Relaxed structures: F-43m GaN(100) on Ia-3 Sc2O3(100)

10 cells of GaN(100) on 1 of Sc2O3(100), with [012] along [001]; the film is strained by −2.1% and −2.1% in the plane and +2.2% along its normal. The learned potential PET-MAD placed the film on the substrate, for up to three pairs of terminations. DFT then relaxed up to 6 Å on each side of the interface, with the rest of the substrate held and the rest of the film rigid, and the same atoms of each slab alone.

The strained slab of F-43m GaN(100) alone (90 Ga and 90 N atoms), relaxed in r2SCAN+rVV10:
180
Lattice="9.8413 0 0 0 9.8413 0 0 0 33.6" pbc="T T F"
Ga 1.957 0.196 6.992
Ga 7.861 2.164 6.992
Ga 3.924 4.133 6.992
Ga 9.83 6.101 6.992
Ga 5.893 8.069 6.992
N 3.533 0.722 7.599
N 6.285 1.64 7.599
N 9.437 2.691 7.599
N 2.348 3.608 7.599
N 5.5 4.659 7.598
N 8.254 5.577 7.599
N 1.564 6.627 7.598
N 4.316 7.544 7.599
N 7.469 8.595 7.599
N 0.381 9.513 7.599
Ga 6.877 0.196 8.758
Ga 9.83 1.181 8.759
Ga 2.94 2.165 8.758
Ga 5.893 3.15 8.759
Ga 8.845 4.134 8.759
Ga 1.956 5.118 8.758
Ga 4.908 6.101 8.759
Ga 7.861 7.086 8.759
Ga 0.973 8.07 8.758
Ga 3.925 9.054 8.758
N 8.355 0.685 9.917
N 1.463 1.678 9.917
N 4.418 2.652 9.917
N 7.368 3.645 9.917
N 0.482 4.621 9.917
N 3.431 5.614 9.917
N 6.386 6.589 9.917
N 9.336 7.582 9.917
N 2.45 8.558 9.917
N 5.399 9.551 9.917
Ga 1.957 0.197 11.059
Ga 4.909 1.181 11.062
Ga 7.862 2.165 11.059
Ga 0.973 3.15 11.062
Ga 3.925 4.133 11.059
Ga 6.878 5.118 11.062
Ga 9.83 6.102 11.059
Ga 2.941 7.086 11.062
Ga 5.893 8.07 11.059
Ga 8.846 9.055 11.062
N 3.432 0.688 12.207
N 6.387 1.674 12.207
N 9.337 2.657 12.207
N 2.451 3.642 12.207
N 5.4 4.625 12.207
N 8.355 5.61 12.207
N 1.463 6.593 12.207
N 4.419 7.578 12.207
N 7.369 8.562 12.207
N 0.482 9.546 12.207
Ga 6.878 0.197 13.351
Ga 9.831 1.181 13.351
Ga 2.942 2.165 13.351
Ga 5.894 3.149 13.351
Ga 8.846 4.134 13.351
Ga 1.958 5.118 13.351
Ga 4.91 6.102 13.351
Ga 7.862 7.086 13.351
Ga 0.973 8.07 13.351
Ga 3.926 9.054 13.351
N 8.354 0.689 14.501
N 1.465 1.673 14.501
N 4.418 2.657 14.501
N 7.37 3.642 14.501
N 0.481 4.626 14.501
N 3.434 5.61 14.501
N 6.386 6.594 14.501
N 9.338 7.578 14.501
N 2.45 8.562 14.501
N 5.402 9.546 14.501
Ga 1.958 0.197 15.65
Ga 4.91 1.181 15.65
Ga 7.862 2.165 15.65
Ga 0.973 3.149 15.65
Ga 3.926 4.134 15.65
Ga 6.878 5.118 15.65
Ga 9.831 6.102 15.65
Ga 2.942 7.086 15.65
Ga 5.894 8.07 15.65
Ga 8.846 9.054 15.65
N 3.434 0.689 16.799
N 6.386 1.673 16.799
N 9.338 2.657 16.799
N 2.45 3.642 16.799
N 5.402 4.626 16.799
N 8.354 5.61 16.799
N 1.465 6.594 16.799
N 4.418 7.578 16.799
N 7.37 8.562 16.799
N 0.481 9.546 16.799
Ga 6.878 0.197 17.949
Ga 9.831 1.181 17.949
Ga 2.942 2.165 17.949
Ga 5.894 3.149 17.949
Ga 8.846 4.134 17.949
Ga 1.958 5.118 17.949
Ga 4.91 6.102 17.949
Ga 7.862 7.086 17.949
Ga 0.973 8.07 17.949
Ga 3.926 9.054 17.949
N 8.354 0.689 19.098
N 1.465 1.673 19.098
N 4.418 2.657 19.098
N 7.37 3.642 19.098
N 0.481 4.626 19.098
N 3.434 5.61 19.098
N 6.386 6.594 19.098
N 9.338 7.578 19.098
N 2.45 8.562 19.098
N 5.402 9.546 19.098
Ga 1.958 0.197 20.248
Ga 4.91 1.181 20.248
Ga 7.862 2.165 20.248
Ga 0.973 3.149 20.248
Ga 3.926 4.134 20.248
Ga 6.878 5.118 20.248
Ga 9.831 6.102 20.248
Ga 2.942 7.086 20.248
Ga 5.894 8.07 20.248
Ga 8.846 9.054 20.248
N 3.434 0.689 21.397
N 6.386 1.673 21.397
N 9.338 2.657 21.397
N 2.45 3.642 21.397
N 5.402 4.626 21.397
N 8.354 5.61 21.397
N 1.465 6.594 21.397
N 4.418 7.578 21.397
N 7.37 8.562 21.397
N 0.481 9.546 21.397
Ga 6.878 0.198 22.54
Ga 9.831 1.182 22.541
Ga 2.942 2.166 22.54
Ga 5.895 3.151 22.541
Ga 8.847 4.134 22.54
Ga 1.958 5.119 22.541
Ga 4.91 6.103 22.54
Ga 7.863 7.087 22.541
Ga 0.974 8.071 22.54
Ga 3.926 9.055 22.541
N 8.352 0.691 23.684
N 1.47 1.675 23.684
N 4.416 2.659 23.684
N 7.374 3.643 23.684
N 0.479 4.627 23.684
N 3.438 5.611 23.684
N 6.384 6.596 23.684
N 9.342 7.58 23.684
N 2.447 8.564 23.684
N 5.406 9.548 23.684
Ga 1.958 0.198 24.837
Ga 4.912 1.184 24.836
Ga 7.863 2.166 24.837
Ga 0.975 3.152 24.836
Ga 3.926 4.135 24.837
Ga 6.88 5.121 24.836
Ga 9.831 6.103 24.837
Ga 2.943 7.089 24.836
Ga 5.895 8.071 24.837
Ga 8.848 9.057 24.836
N 3.403 0.788 25.995
N 6.419 1.579 25.998
N 9.308 2.757 25.995
N 2.482 3.547 25.998
N 5.371 4.725 25.995
N 8.387 5.516 25.998
N 1.435 6.693 25.995
N 4.45 7.484 25.998
N 7.339 8.661 25.995
N 0.514 9.452 25.998
Ga 9.831 1.184 26.59
Ga 5.894 3.152 26.59
Ga 1.958 5.121 26.59
Ga 7.862 7.089 26.59
Ga 3.926 9.057 26.59

The interface (90 Ga, 90 N, 96 O and 64 Sc atoms), relaxed in r2SCAN+rVV10:
340
Lattice="9.8413 0 0 0 9.8413 0 0 0 56" pbc="T T F"
O 6.272 3.726 6.644
O 8.486 6.121 6.643
Sc 5.436 2.523 7.803
Sc 7.379 4.925 7.76
Sc 9.33 7.316 7.807
Sc 2.461 0.001 8.213
O 3.631 1.706 8.492
O 1.294 8.139 8.49
O 6.395 1.089 8.793
O 8.736 3.509 8.798
O 6.023 6.335 8.797
O 8.369 8.752 8.794
O 1.22 0.989 9.299
O 6.046 3.674 9.315
O 8.712 6.167 9.315
O 3.703 8.853 9.3
Sc 7.507 2.391 9.966
Sc 7.256 7.45 9.967
Sc 5.036 0.363 10.07
Sc 9.727 9.479 10.072
Sc 2.496 2.328 10.165
Sc 9.573 4.614 10.186
Sc 5.191 5.227 10.187
Sc 2.428 7.515 10.166
O 8.817 1.152 11.049
O 3.816 3.744 10.991
O 1.106 6.099 10.99
O 5.946 8.691 11.05
O 1.144 3.413 11.3
O 3.778 6.429 11.301
O 3.425 1.072 11.372
O 1.496 8.77 11.372
O 6.117 1.499 11.5
O 8.262 3.804 11.453
O 6.502 6.04 11.452
O 8.647 8.345 11.5
Sc 2.46 4.919 12.118
Sc 7.38 0 12.203
Sc 9.483 2.446 12.534
Sc 4.604 2.463 12.529
Sc 0.318 7.379 12.529
Sc 5.28 7.397 12.534
Sc 2.46 0 12.903
Sc 7.38 4.921 12.935
O 1.17 1.522 13.594
O 6.091 3.399 13.594
O 8.671 6.442 13.594
O 3.75 8.32 13.594
O 8.32 1.066 13.698
O 3.399 3.855 13.698
O 1.522 5.987 13.698
O 6.442 8.775 13.698
O 3.855 1.17 14.049
O 8.775 3.75 14.049
O 5.987 6.091 14.049
O 1.066 8.671 14.049
Sc 0 0.351 14.988
Sc 2.46 2.46 14.988
Sc 7.381 2.46 14.988
Sc 4.921 4.57 14.988
Sc 0 5.272 14.988
Sc 2.46 7.381 14.988
Sc 7.381 7.381 14.988
Sc 4.921 9.49 14.988
O 5.987 1.17 15.927
O 1.066 3.75 15.927
O 3.855 6.091 15.927
O 8.775 8.671 15.927
O 1.522 1.066 16.278
O 6.442 3.855 16.278
O 8.32 5.987 16.278
O 3.399 8.775 16.278
O 8.671 1.522 16.382
O 3.75 3.399 16.382
O 1.17 6.442 16.382
O 6.091 8.32 16.382
Sc 7.381 0 17.097
Sc 2.46 4.921 17.097
Sc 0.351 2.46 17.448
Sc 5.272 2.46 17.448
Sc 4.57 7.381 17.448
Sc 9.49 7.381 17.448
Sc 2.46 0 17.8
Sc 7.381 4.921 17.8
O 3.75 1.522 18.515
O 8.671 3.399 18.515
O 6.091 6.442 18.515
O 1.17 8.32 18.515
O 6.442 1.066 18.619
O 1.522 3.855 18.619
O 3.399 5.987 18.619
O 8.32 8.775 18.619
O 1.066 1.17 18.97
O 5.987 3.75 18.97
O 8.775 6.091 18.97
O 3.855 8.671 18.97
Sc 4.921 0.351 19.909
Sc 2.46 2.46 19.909
Sc 7.381 2.46 19.909
Sc 0 4.57 19.909
Sc 4.921 5.272 19.909
Sc 2.46 7.381 19.909
Sc 7.381 7.381 19.909
Sc 0 9.49 19.909
O 8.775 1.17 20.848
O 3.855 3.75 20.848
O 1.066 6.091 20.848
O 5.987 8.671 20.848
O 3.399 1.066 21.199
O 8.32 3.855 21.199
O 6.442 5.987 21.199
O 1.522 8.775 21.199
O 6.091 1.522 21.303
O 1.17 3.399 21.303
O 3.75 6.442 21.303
O 8.671 8.32 21.303
Sc 7.382 0.007 21.974
Sc 2.457 4.919 21.965
Sc 5.242 7.381 22.346
Sc 4.562 2.458 22.382
Sc 9.513 2.461 22.382
Sc 0.353 7.386 22.368
Sc 2.437 0.02 22.704
Sc 7.382 4.902 22.791
O 1.172 1.526 23.397
O 3.726 8.34 23.365
O 8.309 1.072 23.504
O 3.347 3.857 23.491
O 1.569 5.997 23.486
O 6.427 8.781 23.461
O 6.06 3.423 23.637
O 8.707 6.383 23.589
O 1.027 8.669 23.838
O 3.855 1.196 23.851
O 5.983 6.089 23.878
O 8.78 3.732 23.953
Sc 4.679 4.653 24.749
Sc 7.343 7.524 24.687
Sc 0.011 0.311 24.837
Sc 7.41 2.288 24.787
Sc 0.247 5.242 24.781
Sc 4.866 9.511 24.761
Sc 2.516 2.396 24.946
Sc 2.39 7.479 24.889
O 6.113 1.022 25.628
O 8.593 8.741 25.61
O 3.812 6.211 25.791
O 1.137 3.753 25.883
O 1.399 1.118 26.001
O 3.425 8.844 25.992
O 1.198 6.369 26.13
O 6.041 8.147 26.122
O 3.773 3.555 26.15
O 8.625 1.512 26.277
Sc 7.296 9.751 26.774
Sc 2.526 5.01 26.973
Sc 0.377 2.369 27.172
Sc 4.423 7.678 27.181
N 4.097 5.78 28.538
N 8.195 3.48 28.555
N 1.574 1.612 28.728
O 1.267 4.607 28.731
N 6.366 9.408 28.658
N 9.071 7.293 28.808
O 3.192 8.514 28.776
Ga 2.491 0.208 29.55
Ga 7.709 4.824 29.742
Ga 0.48 6.037 29.65
Ga 1.604 3.105 29.828
Ga 4.491 4.478 29.767
Ga 6.799 7.995 29.802
Ga 5.695 0.766 29.859
Ga 8.518 2.284 29.904
Ga 3.554 7.065 29.853
Ga 9.524 8.69 29.93
N 4.06 0.648 30.815
N 6.084 4.587 30.836
N 3.16 3.62 30.876
N 2.025 6.536 30.899
N 5.164 7.518 30.906
N 1.129 9.447 30.898
N 7.047 1.596 30.954
N 9.003 5.486 31.016
N 0.157 2.616 31.066
N 8.049 8.53 31.147
Ga 3.623 2.114 32.008
Ga 4.583 8.999 32.032
Ga 0.661 1.083 32.072
Ga 6.523 3.111 32.063
Ga 2.579 5.08 32.053
Ga 5.6 6.059 32.071
Ga 8.533 6.971 32.147
Ga 1.62 7.993 32.081
Ga 7.546 0.165 32.19
Ga 9.5 4.066 32.182
N 2.16 1.601 33.195
N 5.064 2.61 33.208
N 4.09 5.557 33.194
N 3.118 8.5 33.198
N 6.02 9.506 33.248
N 9.044 0.642 33.275
N 7.981 3.574 33.258
N 1.166 4.56 33.262
N 7.034 6.52 33.265
N 0.172 7.503 33.267
Ga 2.625 0.133 34.364
Ga 5.554 1.143 34.383
Ga 8.519 2.111 34.395
Ga 1.648 3.061 34.372
Ga 4.575 4.086 34.365
Ga 7.527 5.053 34.4
Ga 0.659 6.034 34.398
Ga 3.604 7.025 34.366
Ga 6.542 8.02 34.381
Ga 9.511 8.984 34.391
N 4.092 0.629 35.527
N 7.045 1.613 35.527
N 0.156 2.597 35.527
N 3.108 3.581 35.527
N 6.06 4.565 35.527
N 9.013 5.549 35.527
N 2.124 6.533 35.527
N 5.076 7.518 35.527
N 8.029 8.502 35.527
N 1.14 9.486 35.527
Ga 7.537 0.137 36.677
Ga 0.648 1.121 36.677
Ga 3.6 2.105 36.677
Ga 6.552 3.089 36.677
Ga 9.505 4.073 36.677
Ga 2.616 5.057 36.677
Ga 5.568 6.041 36.677
Ga 8.521 7.026 36.677
Ga 1.632 8.01 36.677
Ga 4.584 8.994 36.677
N 9.013 0.629 37.826
N 2.124 1.613 37.826
N 5.076 2.597 37.826
N 8.029 3.581 37.826
N 1.14 4.565 37.826
N 4.092 5.549 37.826
N 7.045 6.533 37.826
N 0.156 7.518 37.826
N 3.108 8.502 37.826
N 6.06 9.486 37.826
Ga 2.616 0.137 38.975
Ga 5.568 1.121 38.975
Ga 8.521 2.105 38.975
Ga 1.632 3.089 38.975
Ga 4.584 4.073 38.975
Ga 7.537 5.057 38.975
Ga 0.648 6.041 38.975
Ga 3.6 7.026 38.975
Ga 6.552 8.01 38.975
Ga 9.505 8.994 38.975
N 4.092 0.629 40.125
N 7.045 1.613 40.125
N 0.156 2.597 40.125
N 3.108 3.581 40.125
N 6.06 4.565 40.125
N 9.013 5.549 40.125
N 2.124 6.533 40.125
N 5.076 7.518 40.125
N 8.029 8.502 40.125
N 1.14 9.486 40.125
Ga 7.537 0.137 41.274
Ga 0.648 1.121 41.274
Ga 3.6 2.105 41.274
Ga 6.552 3.089 41.274
Ga 9.505 4.073 41.274
Ga 2.616 5.057 41.274
Ga 5.568 6.041 41.274
Ga 8.521 7.026 41.274
Ga 1.632 8.01 41.274
Ga 4.584 8.994 41.274
N 9.013 0.629 42.424
N 2.124 1.613 42.424
N 5.076 2.597 42.424
N 8.029 3.581 42.424
N 1.14 4.565 42.424
N 4.092 5.549 42.424
N 7.045 6.533 42.424
N 0.156 7.518 42.424
N 3.108 8.502 42.424
N 6.06 9.486 42.424
Ga 2.616 0.137 43.573
Ga 5.568 1.121 43.573
Ga 8.521 2.105 43.573
Ga 1.632 3.089 43.573
Ga 4.584 4.073 43.573
Ga 7.537 5.057 43.573
Ga 0.648 6.041 43.573
Ga 3.6 7.026 43.573
Ga 6.552 8.01 43.573
Ga 9.505 8.994 43.573
N 4.093 0.628 44.729
N 7.044 1.616 44.719
N 0.156 2.596 44.729
N 3.107 3.585 44.719
N 6.061 4.564 44.729
N 9.012 5.553 44.719
N 2.125 6.532 44.729
N 5.075 7.521 44.719
N 8.029 8.501 44.729
N 1.139 9.489 44.719
Ga 7.533 0.15 45.857
Ga 0.651 1.11 45.866
Ga 3.597 2.119 45.857
Ga 6.556 3.078 45.866
Ga 9.502 4.087 45.857
Ga 2.62 5.046 45.866
Ga 5.565 6.055 45.857
Ga 8.525 7.015 45.866
Ga 1.628 8.024 45.857
Ga 4.588 8.983 45.866
N 9.006 0.633 47.02
N 2.129 1.621 47.02
N 5.069 2.601 47.02
N 8.034 3.589 47.02
N 1.133 4.57 47.02
N 4.097 5.557 47.02
N 7.037 6.538 47.02
N 0.161 7.526 47.02
N 3.101 8.506 47.02
N 6.065 9.494 47.02
Ga 2.84 0.226 48.16
Ga 5.337 1.058 48.158
Ga 8.745 2.194 48.16
Ga 1.401 3.026 48.158
Ga 4.808 4.162 48.16
Ga 7.306 4.994 48.158
Ga 0.872 6.13 48.16
Ga 3.369 6.962 48.158
Ga 6.777 8.098 48.16
Ga 9.274 8.931 48.158
N 4.123 0.54 49.385
N 0.187 2.508 49.385
N 6.091 4.477 49.385
N 2.155 6.445 49.385
N 8.06 8.413 49.385

The strained slab of F-43m GaN(100) alone (90 Ga and 90 N atoms), relaxed in r2SCAN+rVV10:
180
Lattice="9.8413 0 0 0 9.8413 0 0 0 34.56" pbc="T T F"
N 7.705 3.509 6.894
N 9.6 7.386 6.928
N 6.383 9.643 6.931
N 2.579 1.812 6.953
N 3.573 5.361 6.967
Ga 2.528 0.434 8.118
Ga 5.601 0.971 8.075
Ga 8.344 2.309 8.082
Ga 1.74 2.977 8.071
Ga 4.451 4.2 8.066
Ga 7.594 4.851 8.093
Ga 0.556 6.255 8.091
Ga 3.618 6.744 8.123
Ga 6.493 8.282 8.105
Ga 9.47 8.758 8.091
N 0.128 2.604 9.155
N 6 4.603 9.21
N 5.044 7.519 9.178
N 1.089 9.511 9.168
N 4.083 0.611 9.259
N 6.99 1.637 9.293
N 3.082 3.594 9.331
N 8.99 5.524 9.251
N 2.064 6.58 9.269
N 7.988 8.508 9.315
Ga 7.498 0.162 10.415
Ga 0.593 1.141 10.354
Ga 3.58 2.103 10.41
Ga 6.493 3.124 10.389
Ga 9.485 4.056 10.38
Ga 2.563 5.079 10.409
Ga 5.535 6.056 10.379
Ga 8.48 7.007 10.399
Ga 1.59 8.057 10.388
Ga 4.546 8.981 10.387
N 8.987 0.65 11.536
N 2.072 1.61 11.527
N 7.993 3.592 11.531
N 1.094 4.569 11.545
N 4.056 5.58 11.54
N 7 6.535 11.539
N 0.119 7.535 11.538
N 3.067 8.517 11.534
N 6.014 9.484 11.547
N 5.042 2.613 11.554
Ga 2.574 0.151 12.684
Ga 5.53 1.126 12.685
Ga 8.48 2.122 12.683
Ga 1.594 3.089 12.681
Ga 4.541 4.096 12.683
Ga 7.5 5.06 12.683
Ga 0.606 6.056 12.683
Ga 3.559 7.042 12.687
Ga 6.514 8.016 12.686
Ga 9.466 9.007 12.682
N 4.052 0.64 13.829
N 7.005 1.624 13.829
N 0.116 2.608 13.829
N 3.068 3.592 13.829
N 6.02 4.576 13.829
N 8.973 5.561 13.829
N 2.084 6.545 13.829
N 5.036 7.529 13.829
N 7.989 8.513 13.829
N 1.1 9.497 13.829
Ga 7.497 0.148 14.979
Ga 0.608 1.132 14.979
Ga 3.56 2.116 14.979
Ga 6.513 3.1 14.979
Ga 9.465 4.084 14.979
Ga 2.576 5.068 14.979
Ga 5.528 6.053 14.979
Ga 8.481 7.037 14.979
Ga 1.592 8.021 14.979
Ga 4.544 9.005 14.979
N 8.973 0.64 16.128
N 2.084 1.624 16.128
N 5.036 2.608 16.128
N 7.989 3.592 16.128
N 1.1 4.576 16.128
N 4.052 5.561 16.128
N 7.005 6.545 16.128
N 0.116 7.529 16.128
N 3.068 8.513 16.128
N 6.02 9.497 16.128
Ga 2.576 0.148 17.277
Ga 5.528 1.132 17.277
Ga 8.481 2.116 17.277
Ga 1.592 3.1 17.277
Ga 4.544 4.084 17.277
Ga 7.497 5.068 17.277
Ga 0.608 6.053 17.277
Ga 3.56 7.037 17.277
Ga 6.513 8.021 17.277
Ga 9.465 9.005 17.277
N 4.052 0.64 18.427
N 7.005 1.624 18.427
N 0.116 2.608 18.427
N 3.068 3.592 18.427
N 6.02 4.576 18.427
N 8.973 5.561 18.427
N 2.084 6.545 18.427
N 5.036 7.529 18.427
N 7.989 8.513 18.427
N 1.1 9.497 18.427
Ga 7.497 0.148 19.576
Ga 0.608 1.132 19.576
Ga 3.56 2.116 19.576
Ga 6.513 3.1 19.576
Ga 9.465 4.084 19.576
Ga 2.576 5.068 19.576
Ga 5.528 6.053 19.576
Ga 8.481 7.037 19.576
Ga 1.592 8.021 19.576
Ga 4.544 9.005 19.576
N 8.973 0.64 20.726
N 2.084 1.624 20.726
N 5.036 2.608 20.726
N 7.989 3.592 20.726
N 1.1 4.576 20.726
N 4.052 5.561 20.726
N 7.005 6.545 20.726
N 0.116 7.529 20.726
N 3.068 8.513 20.726
N 6.02 9.497 20.726
Ga 2.576 0.148 21.875
Ga 5.528 1.132 21.875
Ga 8.481 2.116 21.875
Ga 1.592 3.1 21.875
Ga 4.544 4.084 21.875
Ga 7.497 5.068 21.875
Ga 0.608 6.053 21.875
Ga 3.56 7.037 21.875
Ga 6.513 8.021 21.875
Ga 9.465 9.005 21.875
N 4.053 0.639 23.031
N 7.004 1.628 23.021
N 0.116 2.607 23.031
N 3.067 3.596 23.021
N 6.021 4.575 23.031
N 8.972 5.564 23.021
N 2.085 6.544 23.031
N 5.035 7.532 23.021
N 7.989 8.512 23.031
N 1.099 9.501 23.021
Ga 7.493 0.162 24.159
Ga 0.612 1.121 24.168
Ga 3.557 2.13 24.159
Ga 6.516 3.089 24.168
Ga 9.462 4.098 24.159
Ga 2.58 5.057 24.168
Ga 5.525 6.066 24.159
Ga 8.485 7.026 24.168
Ga 1.589 8.035 24.159
Ga 4.548 8.994 24.168
N 8.966 0.644 25.322
N 2.089 1.632 25.322
N 5.029 2.612 25.322
N 7.994 3.6 25.322
N 1.093 4.581 25.322
N 4.057 5.569 25.322
N 6.998 6.549 25.322
N 0.121 7.537 25.322
N 3.061 8.517 25.322
N 6.026 9.505 25.322
Ga 2.8 0.237 26.461
Ga 5.298 1.069 26.46
Ga 8.705 2.205 26.461
Ga 1.361 3.037 26.46
Ga 4.768 4.173 26.461
Ga 7.266 5.005 26.46
Ga 0.832 6.141 26.461
Ga 3.329 6.974 26.46
Ga 6.737 8.11 26.461
Ga 9.234 8.942 26.46
N 4.083 0.551 27.686
N 0.147 2.52 27.686
N 6.051 4.488 27.686
N 2.115 6.456 27.686
N 8.02 8.424 27.686
